Relaxed crystal structures

BaCaSiO4 (P212121), relaxed in r2SCAN:
{"group": "P2_12_12_1", "cell": {"a": 5.668, "b": 7.235, "c": 9.52}, "sites": [["Ba", "4a", 0.0129, 0.073, 0.0836], ["Ca", "4a", 0.0035, 0.2433, 0.7002], ["Si", "4a", 0.0239, 0.5199, 0.0811], ["O", "4a", 0.0094, 0.4288, 0.923], ["O", "4a", 0.1282, 0.7277, 0.0653], ["O", "4a", 0.2335, 0.9985, 0.3414], ["O", "4a", 0.2192, 0.4073, 0.1745]]}

BaCaSiO4 (P212121), relaxed in PBE0:
{"group": "P2_12_12_1", "cell": {"a": 5.666, "b": 7.26, "c": 9.541}, "sites": [["Ba", "4a", 0.0152, 0.0684, 0.0843], ["Ca", "4a", 0.0002, 0.2425, 0.7016], ["Si", "4a", 0.0246, 0.5185, 0.0807], ["O", "4a", 0.0111, 0.4322, 0.9217], ["O", "4a", 0.1346, 0.724, 0.0693], ["O", "4a", 0.2346, 1.0008, 0.3438], ["O", "4a", 0.2136, 0.3997, 0.173]]}

BaSrSiO4 (P212121), relaxed in r2SCAN:
{"group": "P2_12_12_1", "cell": {"a": 5.754, "b": 7.335, "c": 9.818}, "sites": [["Ba", "4a", 0.0119, 0.0877, 0.0853], ["Sr", "4a", 0.0152, 0.2508, 0.6969], ["Si", "4a", 0.0152, 0.526, 0.081], ["O", "4a", 0.0072, 0.4336, 0.9282], ["O", "4a", 0.0622, 0.7433, 0.0696], ["O", "4a", 0.228, 0.9758, 0.3407], ["O", "4a", 0.2345, 0.437, 0.1642]]}

BaSrSiO4 (P3), relaxed in r2SCAN:
{"group": "P3", "cell": {"a": 5.827, "c": 7.454}, "sites": [["Sr", "1a", 0, 0, 0], ["Ba", "1a", 0, 0, 0.5001], ["Ba", "1b", "1/3", "2/3", 0.824], ["Sr", "1c", "2/3", "1/3", 0.1839], ["Si", "1b", "1/3", "2/3", 0.2821], ["Si", "1c", "2/3", "1/3", 0.7089], ["O", "1b", "1/3", "2/3", 0.4973], ["O", "1c", "2/3", "1/3", 0.4929], ["O", "3d", 0.2474, 0.8752, 0.1989], ["O", "3d", 0.806, 0.1711, 0.7919]]}

BaSrSiO4 (P21/c), relaxed in r2SCAN:
{"group": "P2_1/c", "cell": {"a": 7.339, "b": 5.74, "c": 19.655, "beta": 90.06}, "sites": [["Ba", "4e", 0.6607, 0.2712, 0.207], ["Ba", "4e", 0.1592, 0.2509, 0.0432], ["Sr", "4e", 0.0013, 0.7479, 0.1518], ["Sr", "4e", 0.5014, 0.7732, 0.0982], ["Si", "4e", 0.2236, 0.2748, 0.2098], ["Si", "4e", 0.723, 0.2535, 0.0403], ["O", "4e", 0.0054, 0.3144, 0.2146], ["O", "4e", 0.5032, 0.2355, 0.0361], ["O", "4e", 0.3144, 0.2654, 0.2864], ["O", "4e", 0.8133, 0.2533, 0.9637], ["O", "4e", 0.3106, 0.499, 0.1698], ["O", "4e", 0.8031, 0.0271, 0.0814], ["O", "4e", 0.2781, 0.0338, 0.17], ["O", "4e", 0.7856, 0.4933, 0.0789]]}
